Relaxed structures from a DFT study of an adlayer of SiH3 on Si-terminated CoSi2(111)

They can include metastable forms and reference structures, such as a clean host or a free molecule. Learned potentials proposed many of the starting structures, and made any amorphous part.

A slab (Co36H6Si74), relaxed in rev-vdW-DF2 with the first 54 atoms held:
116
Lattice="11.3475 0 0 -5.6737 9.8272 0 0 0 27.5" pbc="T T F"
Si 0 2.184 6
Si 3.783 2.184 6
Si 7.565 2.184 6
Si -1.891 5.46 6
Si 1.891 5.46 6
Si 5.674 5.46 6
Si -3.782 8.735 6
Si 0 8.735 6
Si 3.783 8.735 6
Co 1.891 1.092 6.772
Co 5.674 1.092 6.772
Co 9.456 1.092 6.772
Co 0 4.368 6.772
Co 3.783 4.368 6.772
Co 7.565 4.368 6.772
Co -1.891 7.643 6.772
Co 1.891 7.643 6.772
Co 5.674 7.643 6.772
Si 0 0 7.544
Si 3.783 0 7.544
Si 7.565 0 7.544
Si -1.891 3.276 7.544
Si 1.891 3.276 7.544
Si 5.674 3.276 7.544
Si -3.783 6.552 7.544
Si 0 6.552 7.544
Si 3.783 6.552 7.544
Si 1.891 1.092 9.088
Si 5.674 1.092 9.088
Si 9.456 1.092 9.088
Si 0 4.368 9.088
Si 3.783 4.368 9.088
Si 7.565 4.368 9.088
Si -1.891 7.643 9.088
Si 1.891 7.643 9.088
Si 5.674 7.643 9.088
Co 0 0 9.861
Co 3.783 0 9.861
Co 7.565 0 9.861
Co -1.891 3.276 9.861
Co 1.891 3.276 9.861
Co 5.674 3.276 9.861
Co -3.783 6.552 9.861
Co 0 6.552 9.861
Co 3.783 6.552 9.861
Si 0 2.184 10.633
Si 3.783 2.184 10.633
Si 7.565 2.184 10.633
Si -1.891 5.46 10.633
Si 1.891 5.46 10.633
Si 5.674 5.46 10.633
Si -3.782 8.735 10.633
Si 0 8.735 10.633
Si 3.783 8.735 10.633
Si -1.867 3.275 12.192
Si 1.907 3.253 12.189
Si 5.708 3.254 12.19
Si -3.755 6.539 12.187
Si 0.023 6.537 12.186
Si 3.808 6.544 12.192
Si -5.643 9.807 12.194
Si -1.868 9.807 12.182
Si 1.908 9.807 12.194
Co 0.009 2.167 12.941
Co 3.807 2.165 12.926
Co 7.602 2.166 12.941
Co 1.914 5.442 12.927
Co 5.699 5.442 12.928
Co -1.868 5.463 12.947
Co -3.749 8.713 12.95
Co 0.009 8.711 12.949
Co 3.805 8.73 12.947
Si 1.91 1.079 13.697
Si 5.693 1.078 13.697
Si 0.017 4.358 13.711
Si 3.801 4.358 13.696
Si 7.586 4.358 13.712
Si 1.907 7.63 13.708
Si 5.694 7.63 13.709
Si 9.475 1.078 13.753
Si -1.874 7.636 13.758
Si 3.796 2.21 15.225
Si 7.59 2.171 15.25
Si 1.915 5.446 15.231
Si 5.679 5.444 15.232
Si 0.004 2.171 15.251
Si -1.878 5.478 15.251
Si -3.747 8.721 15.257
Si -0.011 8.72 15.258
Si 3.796 8.732 15.26
Co 1.904 1.094 15.992
Co 5.686 1.094 15.991
Co 0.007 4.356 16.019
Co 3.794 4.37 16.01
Co 7.582 4.355 16.021
Co 1.898 7.638 16.013
Co 5.689 7.637 16.014
Co 9.469 1.083 16.148
Co -1.883 7.641 16.182
Si 3.794 0.081 16.708
Si -1.882 3.309 16.671
Si 1.905 3.278 16.683
Si 5.675 3.277 16.684
Si 0.051 6.509 16.67
Si 3.789 6.547 16.696
Si 7.529 6.508 16.671
Si -5.621 9.803 16.657
Si 1.858 9.804 16.654
Si -1.903 8.067 18.4
H -1.873 9.716 18.448
Si 9.465 1.081 18.522
H -0.681 1.769 19.116
H 8.264 1.771 19.115
H 3.791 9.518 19.102
H -3.131 7.935 19.248
H -0.703 7.883 19.276

A slab (Co36H9Si75), relaxed in rev-vdW-DF2 with the first 54 atoms held:
120
Lattice="11.3475 0 0 -5.6737 9.8272 0 0 0 27.5" pbc="T T F"
Si 0 2.184 6
Si 3.783 2.184 6
Si 7.565 2.184 6
Si -1.891 5.46 6
Si 1.891 5.46 6
Si 5.674 5.46 6
Si -3.782 8.735 6
Si 0 8.735 6
Si 3.783 8.735 6
Co 1.891 1.092 6.772
Co 5.674 1.092 6.772
Co 9.456 1.092 6.772
Co 0 4.368 6.772
Co 3.783 4.368 6.772
Co 7.565 4.368 6.772
Co -1.891 7.643 6.772
Co 1.891 7.643 6.772
Co 5.674 7.643 6.772
Si 0 0 7.544
Si 3.783 0 7.544
Si 7.565 0 7.544
Si -1.891 3.276 7.544
Si 1.891 3.276 7.544
Si 5.674 3.276 7.544
Si -3.783 6.552 7.544
Si 0 6.552 7.544
Si 3.783 6.552 7.544
Si 1.891 1.092 9.088
Si 5.674 1.092 9.088
Si 9.456 1.092 9.088
Si 0 4.368 9.088
Si 3.783 4.368 9.088
Si 7.565 4.368 9.088
Si -1.891 7.643 9.088
Si 1.891 7.643 9.088
Si 5.674 7.643 9.088
Co 0 0 9.861
Co 3.783 0 9.861
Co 7.565 0 9.861
Co -1.891 3.276 9.861
Co 1.891 3.276 9.861
Co 5.674 3.276 9.861
Co -3.783 6.552 9.861
Co 0 6.552 9.861
Co 3.783 6.552 9.861
Si 0 2.184 10.633
Si 3.783 2.184 10.633
Si 7.565 2.184 10.633
Si -1.891 5.46 10.633
Si 1.891 5.46 10.633
Si 5.674 5.46 10.633
Si -3.782 8.735 10.633
Si 0 8.735 10.633
Si 3.783 8.735 10.633
Si -1.866 3.268 12.196
Si 1.908 3.264 12.179
Si 5.688 3.26 12.187
Si 0.005 6.529 12.187
Si 3.811 6.536 12.186
Si -3.764 6.553 12.19
Si -5.648 9.815 12.191
Si -1.871 9.813 12.183
Si 1.906 9.824 12.193
Co 0.03 2.167 12.947
Co 3.788 2.165 12.936
Co 1.907 5.448 12.919
Co 5.706 5.444 12.941
Co 0.012 8.71 12.93
Co 3.802 8.726 12.927
Co 7.586 2.189 12.954
Co -1.892 5.454 12.957
Co -3.755 8.736 12.953
Si 1.903 1.088 13.749
Si 5.685 1.08 13.689
Si 9.474 1.087 13.714
Si 0.014 4.359 13.701
Si 3.796 4.356 13.681
Si -1.878 7.637 13.747
Si 1.907 7.636 13.696
Si 5.69 7.635 13.706
Si 7.574 4.359 13.763
Si 3.751 2.183 15.231
Si 5.665 5.44 15.246
Si 1.914 5.481 15.207
Si 0.017 8.718 15.229
Si 3.783 8.728 15.229
Si 0.036 2.176 15.257
Si 7.564 2.193 15.271
Si -1.888 5.461 15.261
Si -3.772 8.758 15.25
Co 5.667 1.082 15.978
Co 9.466 1.097 16.022
Co 0.008 4.378 16
Co 3.781 4.361 15.975
Co 1.898 7.649 16.015
Co 5.686 7.639 16.012
Co -1.886 7.642 16.15
Co 1.9 1.084 16.182
Co 7.569 4.378 16.182
Si 3.836 0.012 16.625
Si 7.538 6.581 16.619
Si 7.567 0.009 16.683
Si 5.606 3.222 16.712
Si -1.836 3.259 16.657
Si 1.891 3.36 16.727
Si 0.053 6.532 16.668
Si 3.785 6.546 16.684
Si 5.626 9.792 16.677
Si 2 1.488 18.4
H 5.82 3.255 18.442
Si 7.154 4.237 18.397
H 1.855 3.137 18.457
Si -1.935 7.669 18.497
H -2.145 6.299 19.107
H -3.062 8.5 19.076
H 3.282 1.476 19.178
H 6.512 5.335 19.188
H -0.686 8.193 19.154
H 0.874 1.206 19.346
H 7.976 3.397 19.326

A slab (Co36H9Si75), relaxed in rev-vdW-DF2 with the first 54 atoms held:
120
Lattice="11.3475 0 0 -5.6737 9.8272 0 0 0 27.5" pbc="T T F"
Si 0 2.184 6
Si 3.783 2.184 6
Si 7.565 2.184 6
Si -1.891 5.46 6
Si 1.891 5.46 6
Si 5.674 5.46 6
Si -3.782 8.735 6
Si 0 8.735 6
Si 3.783 8.735 6
Co 1.891 1.092 6.772
Co 5.674 1.092 6.772
Co 9.456 1.092 6.772
Co 0 4.368 6.772
Co 3.783 4.368 6.772
Co 7.565 4.368 6.772
Co -1.891 7.643 6.772
Co 1.891 7.643 6.772
Co 5.674 7.643 6.772
Si 0 0 7.544
Si 3.783 0 7.544
Si 7.565 0 7.544
Si -1.891 3.276 7.544
Si 1.891 3.276 7.544
Si 5.674 3.276 7.544
Si -3.783 6.552 7.544
Si 0 6.552 7.544
Si 3.783 6.552 7.544
Si 1.891 1.092 9.088
Si 5.674 1.092 9.088
Si 9.456 1.092 9.088
Si 0 4.368 9.088
Si 3.783 4.368 9.088
Si 7.565 4.368 9.088
Si -1.891 7.643 9.088
Si 1.891 7.643 9.088
Si 5.674 7.643 9.088
Co 0 0 9.861
Co 3.783 0 9.861
Co 7.565 0 9.861
Co -1.891 3.276 9.861
Co 1.891 3.276 9.861
Co 5.674 3.276 9.861
Co -3.783 6.552 9.861
Co 0 6.552 9.861
Co 3.783 6.552 9.861
Si 0 2.184 10.633
Si 3.783 2.184 10.633
Si 7.565 2.184 10.633
Si -1.891 5.46 10.633
Si 1.891 5.46 10.633
Si 5.674 5.46 10.633
Si -3.782 8.735 10.633
Si 0 8.735 10.633
Si 3.783 8.735 10.633
Si -1.865 3.261 12.187
Si 1.911 3.274 12.187
Si 5.69 3.261 12.186
Si -3.762 6.543 12.188
Si 0.009 6.532 12.187
Si 3.811 6.536 12.189
Si -5.659 9.81 12.19
Si -1.862 9.808 12.187
Si 1.912 9.824 12.188
Co 0.029 2.168 12.937
Co 3.794 2.166 12.935
Co 7.587 2.188 12.947
Co -1.885 5.439 12.947
Co 5.706 5.441 12.948
Co 1.907 5.462 12.936
Co -3.761 8.732 12.938
Co 0.03 8.713 12.936
Co 3.793 8.718 12.941
Si 1.903 1.081 13.737
Si 5.69 1.082 13.695
Si 9.473 1.084 13.708
Si 0.015 4.357 13.709
Si 3.797 4.358 13.696
Si -1.876 7.633 13.709
Si 1.908 7.635 13.74
Si 5.691 7.634 13.709
Si 7.577 4.357 13.754
Si 0.03 2.165 15.237
Si 3.753 2.156 15.233
Si -1.901 5.442 15.246
Si 1.902 5.478 15.235
Si 0.032 8.717 15.235
Si 3.774 8.718 15.241
Si -3.773 8.751 15.239
Si 7.567 2.2 15.252
Si 5.699 5.434 15.254
Co 5.672 1.085 15.991
Co 9.464 1.09 16.015
Co 0.013 4.365 16.019
Co 3.782 4.356 15.991
Co -1.878 7.64 16.019
Co 5.684 7.637 16.015
Co 1.891 1.081 16.146
Co 1.901 7.638 16.146
Co 7.573 4.362 16.182
Si 7.564 0.044 16.656
Si 5.606 3.23 16.712
Si -1.834 3.254 16.66
Si 1.898 3.313 16.659
Si -0.029 6.527 16.669
Si 3.827 6.519 16.658
Si -3.767 6.6 16.659
Si -1.848 9.804 16.657
Si 5.636 9.798 16.67
Si 7.211 4.14 18.404
Si 1.909 1.09 18.518
H 5.78 3.335 18.463
Si 1.899 7.64 18.521
H 0.716 1.788 19.117
H 3.116 1.786 19.094
H 1.904 6.254 19.11
H 0.699 8.333 19.11
H 3.102 8.336 19.1
H -3.756 9.534 19.113
H 7.96 3.157 19.25
H 6.774 5.279 19.273

A slab (Co36H9Si75), relaxed in rev-vdW-DF2 with the first 54 atoms held:
120
Lattice="11.3475 0 0 -5.6737 9.8272 0 0 0 27.5" pbc="T T F"
Si 0 2.184 6
Si 3.783 2.184 6
Si 7.565 2.184 6
Si -1.891 5.46 6
Si 1.891 5.46 6
Si 5.674 5.46 6
Si -3.782 8.735 6
Si 0 8.735 6
Si 3.783 8.735 6
Co 1.891 1.092 6.772
Co 5.674 1.092 6.772
Co 9.456 1.092 6.772
Co 0 4.368 6.772
Co 3.783 4.368 6.772
Co 7.565 4.368 6.772
Co -1.891 7.643 6.772
Co 1.891 7.643 6.772
Co 5.674 7.643 6.772
Si 0 0 7.544
Si 3.783 0 7.544
Si 7.565 0 7.544
Si -1.891 3.276 7.544
Si 1.891 3.276 7.544
Si 5.674 3.276 7.544
Si -3.783 6.552 7.544
Si 0 6.552 7.544
Si 3.783 6.552 7.544
Si 1.891 1.092 9.088
Si 5.674 1.092 9.088
Si 9.456 1.092 9.088
Si 0 4.368 9.088
Si 3.783 4.368 9.088
Si 7.565 4.368 9.088
Si -1.891 7.643 9.088
Si 1.891 7.643 9.088
Si 5.674 7.643 9.088
Co 0 0 9.861
Co 3.783 0 9.861
Co 7.565 0 9.861
Co -1.891 3.276 9.861
Co 1.891 3.276 9.861
Co 5.674 3.276 9.861
Co -3.783 6.552 9.861
Co 0 6.552 9.861
Co 3.783 6.552 9.861
Si 0 2.184 10.633
Si 3.783 2.184 10.633
Si 7.565 2.184 10.633
Si -1.891 5.46 10.633
Si 1.891 5.46 10.633
Si 5.674 5.46 10.633
Si -3.782 8.735 10.633
Si 0 8.735 10.633
Si 3.783 8.735 10.633
Si -1.878 3.261 12.179
Si 1.902 3.266 12.193
Si 5.696 3.271 12.194
Si -3.769 6.54 12.18
Si 0.022 6.545 12.18
Si 3.804 6.557 12.19
Si -1.877 9.81 12.195
Si 1.92 9.814 12.19
Si 5.682 9.81 12.191
Co 0.002 2.166 12.944
Co 3.798 2.172 12.934
Co 7.591 2.166 12.944
Co -1.874 5.45 12.908
Co 1.912 5.463 12.931
Co 5.688 5.466 12.944
Co -3.78 8.715 12.946
Co 0.028 8.723 12.934
Co 3.801 8.73 12.981
Si 1.896 1.08 13.707
Si 5.69 1.083 13.706
Si 0.012 4.361 13.686
Si 3.796 4.364 13.702
Si 7.583 4.364 13.686
Si -1.879 7.636 13.687
Si 1.903 7.636 13.748
Si 9.467 1.09 13.762
Si 5.688 7.635 13.763
Si 3.785 2.179 15.246
Si 7.578 2.205 15.248
Si -1.867 5.468 15.184
Si 1.883 5.457 15.23
Si 5.702 5.455 15.248
Si -0.001 8.72 15.232
Si -0.011 2.198 15.254
Si -3.773 8.711 15.255
Si 3.786 8.733 15.281
Co 1.883 1.084 16.012
Co 5.68 1.089 16.014
Co 0.009 4.374 15.991
Co 3.787 4.368 16.008
Co 7.588 4.379 15.984
Co -1.879 7.644 15.993
Co 9.448 1.086 16.186
Co 1.895 7.641 16.151
Co 5.667 7.637 16.187
Si 0.037 0.021 16.631
Si 7.516 0.012 16.628
Si 3.77 6.499 16.625
Si 3.778 0.005 16.684
Si 1.894 3.272 16.681
Si 5.685 3.283 16.678
Si -1.875 3.364 16.722
Si -3.7 6.52 16.726
Si -0.044 6.523 16.673
Si 9.368 1.502 18.411
Si 5.987 7.378 18.414
H -1.797 3.13 18.48
H -3.868 6.708 18.486
Si 1.921 7.665 18.502
H 3.147 8.382 19.048
H 1.974 6.305 19.147
H 0.761 8.38 19.143
H 8.094 1.47 19.198
H 5.31 6.306 19.212
H 10.502 1.177 19.334
H 6.285 8.527 19.329

A slab (Co36H9Si75), relaxed in rev-vdW-DF2 with the first 54 atoms held:
120
Lattice="11.3475 0 0 -5.6737 9.8272 0 0 0 27.5" pbc="T T F"
Si 0 2.184 6
Si 3.783 2.184 6
Si 7.565 2.184 6
Si -1.891 5.46 6
Si 1.891 5.46 6
Si 5.674 5.46 6
Si -3.782 8.735 6
Si 0 8.735 6
Si 3.783 8.735 6
Co 1.891 1.092 6.772
Co 5.674 1.092 6.772
Co 9.456 1.092 6.772
Co 0 4.368 6.772
Co 3.783 4.368 6.772
Co 7.565 4.368 6.772
Co -1.891 7.643 6.772
Co 1.891 7.643 6.772
Co 5.674 7.643 6.772
Si 0 0 7.544
Si 3.783 0 7.544
Si 7.565 0 7.544
Si -1.891 3.276 7.544
Si 1.891 3.276 7.544
Si 5.674 3.276 7.544
Si -3.783 6.552 7.544
Si 0 6.552 7.544
Si 3.783 6.552 7.544
Si 1.891 1.092 9.088
Si 5.674 1.092 9.088
Si 9.456 1.092 9.088
Si 0 4.368 9.088
Si 3.783 4.368 9.088
Si 7.565 4.368 9.088
Si -1.891 7.643 9.088
Si 1.891 7.643 9.088
Si 5.674 7.643 9.088
Co 0 0 9.861
Co 3.783 0 9.861
Co 7.565 0 9.861
Co -1.891 3.276 9.861
Co 1.891 3.276 9.861
Co 5.674 3.276 9.861
Co -3.783 6.552 9.861
Co 0 6.552 9.861
Co 3.783 6.552 9.861
Si 0 2.184 10.633
Si 3.783 2.184 10.633
Si 7.565 2.184 10.633
Si -1.891 5.46 10.633
Si 1.891 5.46 10.633
Si 5.674 5.46 10.633
Si -3.782 8.735 10.633
Si 0 8.735 10.633
Si 3.783 8.735 10.633
Si -1.868 3.254 12.188
Si 1.901 3.271 12.194
Si 5.694 3.255 12.192
Si -3.766 6.549 12.187
Si 0.023 6.541 12.181
Si 3.803 6.552 12.189
Si -1.863 9.814 12.189
Si 1.912 9.813 12.185
Si 5.682 9.81 12.192
Co 3.789 2.169 12.94
Co 7.593 2.161 12.95
Co -1.875 5.449 12.913
Co 5.694 5.448 12.926
Co 1.912 5.467 12.941
Co -3.764 8.737 12.935
Co 0.031 8.716 12.938
Co 0.016 2.159 12.952
Co 3.788 8.73 12.966
Si 1.904 1.083 13.749
Si 5.688 1.078 13.7
Si 0.013 4.361 13.694
Si 3.797 4.36 13.703
Si 7.581 4.356 13.696
Si -1.877 7.635 13.695
Si 5.686 7.639 13.708
Si 9.468 1.08 13.761
Si 1.904 7.642 13.759
Si 3.783 2.173 15.248
Si -1.902 5.466 15.2
Si 1.9 5.488 15.238
Si 5.697 5.451 15.226
Si -3.766 8.731 15.237
Si 0.004 8.706 15.231
Si 0.01 2.176 15.255
Si 7.576 2.175 15.261
Si 3.755 8.73 15.278
Co 5.672 1.079 15.997
Co 0.011 4.367 15.991
Co 3.787 4.364 16.009
Co 7.573 4.363 16.005
Co -1.895 7.639 16.006
Co 5.676 7.647 16.011
Co 1.894 1.091 16.151
Co 9.473 1.101 16.172
Co 1.886 7.649 16.184
Si 1.895 3.325 16.647
Si 5.688 9.785 16.63
Si 7.508 0.014 16.741
Si -1.876 3.347 16.652
Si 5.68 3.277 16.677
Si -0.057 6.516 16.656
Si 3.831 6.522 16.666
Si 7.561 6.543 16.699
Si -1.853 9.801 16.665
Si 9.116 1.041 18.404
H 7.67 0.263 18.48
Si 1.885 1.109 18.516
Si 1.814 7.333 18.534
H 1.69 5.894 18.957
H 0.66 1.789 19.084
H 3.053 1.849 19.111
H -3.774 9.566 19.141
H 8.629 2.232 19.174
H 3.052 7.842 19.222
H 0.684 8.079 19.194
H 9.868 0.159 19.343

A slab (Co36H12Si76), relaxed in rev-vdW-DF2 with the first 54 atoms held:
124
Lattice="11.3475 0 0 -5.6737 9.8272 0 0 0 27.5" pbc="T T F"
Si 0 2.184 6
Si 3.783 2.184 6
Si 7.565 2.184 6
Si -1.891 5.46 6
Si 1.891 5.46 6
Si 5.674 5.46 6
Si -3.782 8.735 6
Si 0 8.735 6
Si 3.783 8.735 6
Co 1.891 1.092 6.772
Co 5.674 1.092 6.772
Co 9.456 1.092 6.772
Co 0 4.368 6.772
Co 3.783 4.368 6.772
Co 7.565 4.368 6.772
Co -1.891 7.643 6.772
Co 1.891 7.643 6.772
Co 5.674 7.643 6.772
Si 0 0 7.544
Si 3.783 0 7.544
Si 7.565 0 7.544
Si -1.891 3.276 7.544
Si 1.891 3.276 7.544
Si 5.674 3.276 7.544
Si -3.783 6.552 7.544
Si 0 6.552 7.544
Si 3.783 6.552 7.544
Si 1.891 1.092 9.088
Si 5.674 1.092 9.088
Si 9.456 1.092 9.088
Si 0 4.368 9.088
Si 3.783 4.368 9.088
Si 7.565 4.368 9.088
Si -1.891 7.643 9.088
Si 1.891 7.643 9.088
Si 5.674 7.643 9.088
Co 0 0 9.861
Co 3.783 0 9.861
Co 7.565 0 9.861
Co -1.891 3.276 9.861
Co 1.891 3.276 9.861
Co 5.674 3.276 9.861
Co -3.783 6.552 9.861
Co 0 6.552 9.861
Co 3.783 6.552 9.861
Si 0 2.184 10.633
Si 3.783 2.184 10.633
Si 7.565 2.184 10.633
Si -1.891 5.46 10.633
Si 1.891 5.46 10.633
Si 5.674 5.46 10.633
Si -3.782 8.735 10.633
Si 0 8.735 10.633
Si 3.783 8.735 10.633
Si -1.871 3.271 12.191
Si 1.901 3.279 12.182
Si 5.679 3.261 12.181
Si -0.001 6.537 12.183
Si 3.804 6.543 12.182
Si -3.769 6.562 12.183
Si -5.665 9.813 12.192
Si -1.867 9.811 12.182
Si 1.899 9.825 12.191
Co 0.023 2.17 12.945
Co 3.782 2.165 12.932
Co 7.579 2.19 12.945
Co 5.702 5.448 12.93
Co 1.9 5.47 12.932
Co 0.016 8.71 12.949
Co 3.782 8.723 12.946
Co -1.899 5.458 12.95
Co -3.758 8.743 12.951
Si 1.897 1.092 13.747
Si 5.681 1.086 13.696
Si 9.465 1.087 13.717
Si 0.009 4.365 13.695
Si 3.792 4.363 13.671
Si 7.57 4.359 13.746
Si -1.884 7.639 13.745
Si 1.903 7.64 13.746
Si 5.684 7.637 13.696
Si 3.743 2.192 15.223
Si 5.687 5.423 15.221
Si -1.913 5.451 15.243
Si 1.914 5.491 15.223
Si 0.018 8.721 15.243
Si -3.779 8.759 15.244
Si 0.026 2.18 15.251
Si 7.556 2.208 15.251
Si 3.765 8.715 15.252
Co 5.658 1.088 15.992
Co 9.455 1.093 16.026
Co 0.001 4.383 15.992
Co 3.78 4.371 15.956
Co 5.683 7.636 15.992
Co 1.892 1.089 16.184
Co 7.566 4.373 16.181
Co -1.893 7.645 16.155
Co 1.883 7.646 16.182
Si 3.824 0.019 16.625
Si -0.01 6.507 16.622
Si 7.527 6.582 16.62
Si 7.552 0.063 16.661
Si 5.593 3.233 16.717
Si -1.836 3.256 16.662
Si 1.89 3.368 16.719
Si 3.858 6.509 16.72
Si 5.623 9.79 16.661
Si 1.972 1.508 18.401
Si 7.161 4.24 18.397
Si 2.201 7.365 18.399
H 1.832 3.151 18.462
H 5.815 3.286 18.457
H 3.7 6.679 18.461
Si -1.899 7.642 18.492
H -2.113 6.28 19.114
H -0.616 8.136 19.123
H -2.973 8.505 19.118
H 3.245 1.476 19.193
H 6.542 5.355 19.185
H 1.545 6.273 19.189
H 0.835 1.222 19.334
H 7.98 3.405 19.334
H 2.514 8.493 19.335

A slab (Co36H12Si76), relaxed in rev-vdW-DF2 with the first 54 atoms held:
124
Lattice="11.3475 0 0 -5.6737 9.8272 0 0 0 27.5" pbc="T T F"
Si 0 2.184 6
Si 3.783 2.184 6
Si 7.565 2.184 6
Si -1.891 5.46 6
Si 1.891 5.46 6
Si 5.674 5.46 6
Si -3.782 8.735 6
Si 0 8.735 6
Si 3.783 8.735 6
Co 1.891 1.092 6.772
Co 5.674 1.092 6.772
Co 9.456 1.092 6.772
Co 0 4.368 6.772
Co 3.783 4.368 6.772
Co 7.565 4.368 6.772
Co -1.891 7.643 6.772
Co 1.891 7.643 6.772
Co 5.674 7.643 6.772
Si 0 0 7.544
Si 3.783 0 7.544
Si 7.565 0 7.544
Si -1.891 3.276 7.544
Si 1.891 3.276 7.544
Si 5.674 3.276 7.544
Si -3.783 6.552 7.544
Si 0 6.552 7.544
Si 3.783 6.552 7.544
Si 1.891 1.092 9.088
Si 5.674 1.092 9.088
Si 9.456 1.092 9.088
Si 0 4.368 9.088
Si 3.783 4.368 9.088
Si 7.565 4.368 9.088
Si -1.891 7.643 9.088
Si 1.891 7.643 9.088
Si 5.674 7.643 9.088
Co 0 0 9.861
Co 3.783 0 9.861
Co 7.565 0 9.861
Co -1.891 3.276 9.861
Co 1.891 3.276 9.861
Co 5.674 3.276 9.861
Co -3.783 6.552 9.861
Co 0 6.552 9.861
Co 3.783 6.552 9.861
Si 0 2.184 10.633
Si 3.783 2.184 10.633
Si 7.565 2.184 10.633
Si -1.891 5.46 10.633
Si 1.891 5.46 10.633
Si 5.674 5.46 10.633
Si -3.782 8.735 10.633
Si 0 8.735 10.633
Si 3.783 8.735 10.633
Si 7.58 0.011 12.183
Si -1.876 3.265 12.186
Si 1.893 3.269 12.19
Si 5.687 3.263 12.189
Si -3.772 6.55 12.182
Si 0.005 6.535 12.182
Si 3.81 6.546 12.188
Si -1.869 9.816 12.183
Si 5.674 9.818 12.184
Co 3.783 2.17 12.932
Co -1.896 5.442 12.943
Co 1.909 5.463 12.93
Co -3.77 8.742 12.927
Co 0.027 8.72 12.923
Co 3.781 8.735 12.946
Co 0.002 2.165 12.961
Co 7.587 2.192 12.965
Co 5.705 5.442 12.954
Si 1.894 1.092 13.738
Si 5.684 1.085 13.696
Si 0.008 4.363 13.696
Si 3.794 4.36 13.701
Si -1.885 7.639 13.683
Si 1.9 7.636 13.729
Si 5.685 7.642 13.69
Si 9.461 1.086 13.752
Si 7.58 4.364 13.77
Si 3.765 2.168 15.226
Si -1.913 5.478 15.239
Si 1.897 5.479 15.225
Si 0.006 8.705 15.207
Si 3.765 8.724 15.241
Si -3.772 8.776 15.214
Si -0.003 2.179 15.271
Si 7.575 2.212 15.263
Si 5.709 5.449 15.255
Co 5.677 1.085 15.996
Co 0.005 4.381 15.989
Co 3.791 4.363 16.007
Co -1.894 7.66 15.984
Co 5.674 7.652 15.984
Co 1.89 7.633 16.143
Co 1.886 1.103 16.153
Co 9.44 1.07 16.161
Co 7.583 4.365 16.221
Si 1.892 3.334 16.647
Si 3.827 6.525 16.645
Si -1.851 9.807 16.65
Si 1.836 9.821 16.612
Si 5.679 9.777 16.634
Si 5.628 3.233 16.656
Si -1.814 3.313 16.73
Si -0.051 6.53 16.656
Si -3.777 6.654 16.711
Si 9.236 1.443 18.378
H -1.627 3.024 18.448
Si 7.387 4.862 18.416
H 7.528 6.51 18.442
Si 2.026 1.141 18.512
Si 1.873 7.684 18.5
H 3.337 1.677 19.027
H 7.905 1.691 19.029
H 6.079 4.842 19.15
H 2.015 6.323 19.13
H 0.633 8.29 19.103
H 3.016 8.492 19.078
H 0.983 2.01 19.164
H -3.824 9.616 19.156
H 10.173 0.932 19.42
H 8.489 4.643 19.403

A slab (Co36H12Si76), relaxed in rev-vdW-DF2 with the first 54 atoms held:
124
Lattice="11.3475 0 0 -5.6737 9.8272 0 0 0 27.5" pbc="T T F"
Si 0 2.184 6
Si 3.783 2.184 6
Si 7.565 2.184 6
Si -1.891 5.46 6
Si 1.891 5.46 6
Si 5.674 5.46 6
Si -3.782 8.735 6
Si 0 8.735 6
Si 3.783 8.735 6
Co 1.891 1.092 6.772
Co 5.674 1.092 6.772
Co 9.456 1.092 6.772
Co 0 4.368 6.772
Co 3.783 4.368 6.772
Co 7.565 4.368 6.772
Co -1.891 7.643 6.772
Co 1.891 7.643 6.772
Co 5.674 7.643 6.772
Si 0 0 7.544
Si 3.783 0 7.544
Si 7.565 0 7.544
Si -1.891 3.276 7.544
Si 1.891 3.276 7.544
Si 5.674 3.276 7.544
Si -3.783 6.552 7.544
Si 0 6.552 7.544
Si 3.783 6.552 7.544
Si 1.891 1.092 9.088
Si 5.674 1.092 9.088
Si 9.456 1.092 9.088
Si 0 4.368 9.088
Si 3.783 4.368 9.088
Si 7.565 4.368 9.088
Si -1.891 7.643 9.088
Si 1.891 7.643 9.088
Si 5.674 7.643 9.088
Co 0 0 9.861
Co 3.783 0 9.861
Co 7.565 0 9.861
Co -1.891 3.276 9.861
Co 1.891 3.276 9.861
Co 5.674 3.276 9.861
Co -3.783 6.552 9.861
Co 0 6.552 9.861
Co 3.783 6.552 9.861
Si 0 2.184 10.633
Si 3.783 2.184 10.633
Si 7.565 2.184 10.633
Si -1.891 5.46 10.633
Si 1.891 5.46 10.633
Si 5.674 5.46 10.633
Si -3.782 8.735 10.633
Si 0 8.735 10.633
Si 3.783 8.735 10.633
Si -1.871 3.272 12.19
Si 1.899 3.279 12.182
Si 5.677 3.264 12.181
Si 0 6.537 12.183
Si 3.805 6.543 12.183
Si -3.771 6.563 12.183
Si -5.664 9.813 12.191
Si -1.873 9.812 12.183
Si 1.899 9.821 12.191
Co 0.022 2.169 12.945
Co 3.778 2.169 12.93
Co 7.579 2.188 12.934
Co 5.699 5.449 12.931
Co -1.9 5.46 12.95
Co 1.903 5.47 12.935
Co 0.012 8.711 12.95
Co 3.785 8.721 12.948
Co -3.761 8.741 12.958
Si 1.898 1.091 13.745
Si 5.679 1.086 13.687
Si 9.465 1.085 13.711
Si 0.007 4.368 13.69
Si 3.789 4.366 13.681
Si 7.572 4.361 13.743
Si 1.902 7.641 13.745
Si 5.683 7.637 13.706
Si -1.886 7.638 13.751
Si 0.028 2.181 15.249
Si 3.753 2.205 15.217
Si 7.563 2.202 15.229
Si 5.697 5.432 15.221
Si -1.921 5.454 15.249
Si 1.907 5.497 15.228
Si 0.017 8.72 15.24
Si 3.766 8.715 15.255
Si -3.78 8.751 15.254
Co 5.662 1.091 15.983
Co 9.456 1.093 16.023
Co -0.006 4.386 15.98
Co 3.779 4.379 15.977
Co 5.684 7.634 16.011
Co 1.896 1.096 16.175
Co 7.566 4.358 16.172
Co -1.897 7.646 16.166
Co 1.88 7.651 16.18
Si 3.821 0.027 16.6
Si 5.613 3.249 16.64
Si -0.017 6.507 16.626
Si 7.549 0.067 16.657
Si -1.842 3.253 16.657
Si 1.874 3.372 16.713
Si 3.849 6.517 16.732
Si 7.524 6.562 16.665
Si 5.628 9.797 16.658
Si 2.014 1.525 18.39
H 1.788 3.171 18.437
Si 2.19 7.405 18.404
Si 7.484 4.127 18.529
H 3.657 6.653 18.47
Si -1.825 7.835 18.508
H 7.125 2.731 18.974
H -0.53 8.421 19.028
H 3.304 1.583 19.147
H -2.902 8.737 19.079
H 8.792 4.402 19.218
H 6.489 5.044 19.19
H 1.494 6.356 19.218
H 0.903 1.208 19.343
H -1.991 6.556 19.27
H 2.561 8.536 19.313
